Relaxed structures from a DFT study of 4H-SiC (P63mc) with Ge on 2.08% of the Si sites (1.0×10²¹ cm⁻³); periodic array of neutral dopants, site beside 4 C (hexagonal), at the undoped r2SCAN lattice

They can include metastable forms, forms that only their symmetry keeps from distorting, and reference structures, such as a clean host or a free molecule. Many lattices were held, and may come from another functional.

A doped cell (48 C, 1 Ge and 47 Si atoms), relaxed in r2SCAN on the undoped crystal's lattice:
96
Lattice="0 0 -10.0772 -9.2335 -5.3309 0 -9.2335 5.3309 0" pbc="T T T"
C -9.175 -5.297 -8.212
C -13.858 -2.659 -8.19
C -10.772 -2.669 -8.188
C -7.687 -2.659 -8.19
C -4.614 -2.664 -8.188
C -15.379 0.004 -8.19
C -12.313 -0.01 -8.19
C -9.232 -0.01 -8.19
C -6.166 0.004 -8.19
C -3.136 0.034 -8.212
C -10.772 2.598 -8.212
C -7.697 2.667 -8.188
Si -6.152 -3.552 -7.558
Si -12.322 -3.543 -7.559
Si -9.222 -3.543 -7.559
Si -16.913 -0.884 -7.559
Si -13.85 -0.888 -7.558
Si -10.772 -0.892 -7.558
Si -7.695 -0.888 -7.558
Si -4.632 -0.884 -7.559
Ge -1.539 -0.888 -7.557
Si -12.315 1.762 -7.559
Si -9.23 1.762 -7.559
Si -6.159 1.779 -7.558
C -9.233 -3.555 -5.663
C -6.155 -3.553 -5.663
C -13.85 -0.888 -5.664
C -10.772 -0.89 -5.663
C -7.695 -0.888 -5.664
C -4.617 -0.887 -5.663
C -12.31 1.777 -5.663
C -9.234 1.776 -5.663
C -6.157 1.778 -5.663
C -3.079 1.776 -5.663
C -7.695 4.443 -5.663
C -1.539 -0.888 -5.591
Si -9.227 -5.327 -5.023
Si -10.772 -2.667 -5.04
Si -7.693 -2.665 -5.04
Si -4.616 -2.665 -5.04
Si -15.388 0.001 -5.04
Si -12.311 -0.001 -5.04
Si -9.233 -0.001 -5.04
Si -6.157 0.001 -5.04
Si -3.084 0.004 -5.023
Si -10.772 2.658 -5.023
Si -7.695 2.666 -5.04
Si -4.618 2.666 -5.04
C -10.772 -2.666 -3.15
C -7.693 -2.664 -3.152
C -4.616 -2.665 -3.15
C -15.387 0.001 -3.152
C -12.312 -0.002 -3.152
C -9.233 -0.002 -3.152
C -6.158 0.001 -3.152
C -7.695 2.666 -3.15
C -4.618 2.667 -3.152
C -9.228 -5.328 -3.139
C -3.083 0.003 -3.139
C -10.772 2.659 -3.139
Si -7.688 -4.439 -2.518
Si -12.312 -1.778 -2.52
Si -9.233 -1.778 -2.52
Si -6.155 -1.776 -2.52
Si -3.079 -1.777 -2.516
Si -13.848 0.889 -2.52
Si -10.772 0.881 -2.518
Si -7.696 0.889 -2.52
Si -4.623 0.892 -2.518
Si -1.539 0.889 -2.516
Si -9.233 3.553 -2.516
Si -6.157 3.555 -2.52
C -7.686 -4.437 -0.63
C -15.391 -1.775 -0.625
C -12.312 -1.78 -0.625
C -9.232 -1.78 -0.625
C -6.154 -1.775 -0.625
C -3.077 -1.777 -0.622
C -13.847 0.889 -0.625
C -10.772 0.878 -0.63
C -7.698 0.889 -0.625
C -4.625 0.894 -0.63
C -1.539 0.888 -0.622
C -9.234 3.554 -0.622
Si -9.223 -5.325 -0.011
Si -10.772 -2.667 0
Si -7.691 -2.663 -0.001
Si -4.616 -2.665 0
Si -15.386 0.002 -0.001
Si -12.311 -0.004 -0.001
Si -9.233 -0.004 -0.001
Si -6.159 0.002 -0.001
Si -3.088 0.006 -0.011
Si -10.772 2.653 -0.011
Si -7.696 2.666 0
Si -4.62 2.668 -0.001

A doped cell (48 C, 1 Ge and 47 Si atoms), relaxed in r2SCAN on the undoped crystal's lattice:
96
Lattice="0 0 -10.0772 -9.2335 -5.3309 0 -9.2335 5.3309 0" pbc="T T T"
Ge 0 0 -10.07
C -10.772 -2.666 -8.188
C -7.695 -2.666 -8.188
C -4.617 -2.665 -8.19
C -15.389 0 -8.188
C -12.311 0 -8.19
C -9.233 0 -8.19
C -6.156 0 -8.19
C -3.077 0 -8.188
C -10.772 2.666 -8.188
C -7.694 2.666 -8.188
C -4.617 2.666 -8.19
C 0 0 -8.113
Si -6.155 -3.554 -7.558
Si -13.849 -0.889 -7.558
Si -10.772 -0.888 -7.558
Si -7.694 -0.888 -7.558
Si -4.618 -0.889 -7.558
Si -12.312 1.776 -7.558
Si -9.233 1.777 -7.558
Si -6.155 1.776 -7.558
Si -3.078 1.777 -7.558
Si -9.233 -3.547 -7.541
Si -1.545 -0.892 -7.541
Si -7.688 4.439 -7.541
C -6.156 -3.554 -5.663
C -9.233 -3.549 -5.651
C -13.849 -0.889 -5.665
C -10.772 -0.887 -5.665
C -7.695 -0.887 -5.665
C -4.618 -0.889 -5.665
C -1.543 -0.891 -5.651
C -12.313 1.776 -5.665
C -9.233 1.778 -5.663
C -6.154 1.776 -5.665
C -3.077 1.777 -5.663
C -7.69 4.44 -5.651
Si -10.774 -2.661 -5.038
Si -7.693 -2.661 -5.038
Si -4.617 -2.666 -5.04
Si -15.385 -0.001 -5.038
Si -12.311 0 -5.04
Si -9.233 0.001 -5.04
Si -6.156 0 -5.04
Si -3.082 -0.001 -5.038
Si 0 0 -5.032
Si -10.775 2.662 -5.038
Si -7.692 2.662 -5.038
Si -4.616 2.665 -5.04
C -10.775 -2.661 -3.153
C -7.692 -2.661 -3.153
C -4.616 -2.665 -3.151
C -15.384 0 -3.153
C -12.311 0 -3.153
C -9.233 -0.001 -3.151
C -6.156 0 -3.153
C -3.083 0 -3.153
C -10.775 2.661 -3.153
C -7.692 2.661 -3.153
C -4.617 2.666 -3.151
C 0 0 -3.139
Si -7.684 -4.436 -2.528
Si -12.313 -1.775 -2.52
Si -9.233 -1.778 -2.52
Si -6.154 -1.775 -2.52
Si -3.077 -1.777 -2.52
Si -13.847 0.889 -2.52
Si -10.773 0.886 -2.52
Si -7.694 0.886 -2.52
Si -4.62 0.889 -2.52
Si -1.549 0.894 -2.528
Si -9.233 3.542 -2.528
Si -6.156 3.554 -2.52
C -7.638 -4.41 -0.646
C -12.318 -1.77 -0.625
C -9.233 -1.78 -0.625
C -6.149 -1.77 -0.625
C -3.075 -1.775 -0.625
C -13.841 0.891 -0.625
C -10.775 0.879 -0.625
C -7.692 0.879 -0.625
C -4.626 0.891 -0.625
C -1.595 0.921 -0.646
C -9.233 3.489 -0.646
C -6.158 3.555 -0.625
Si -10.782 -2.654 -0.001
Si -7.685 -2.654 -0.001
Si -4.614 -2.664 -0.001
Si -15.374 0.003 -0.001
Si -12.311 0 0
Si -9.233 -0.003 -0.001
Si -6.156 0 0
Si -3.092 0.003 -0.001
Si -10.777 2.652 -0.001
Si -7.689 2.651 -0.001
Si -4.619 2.667 -0.001
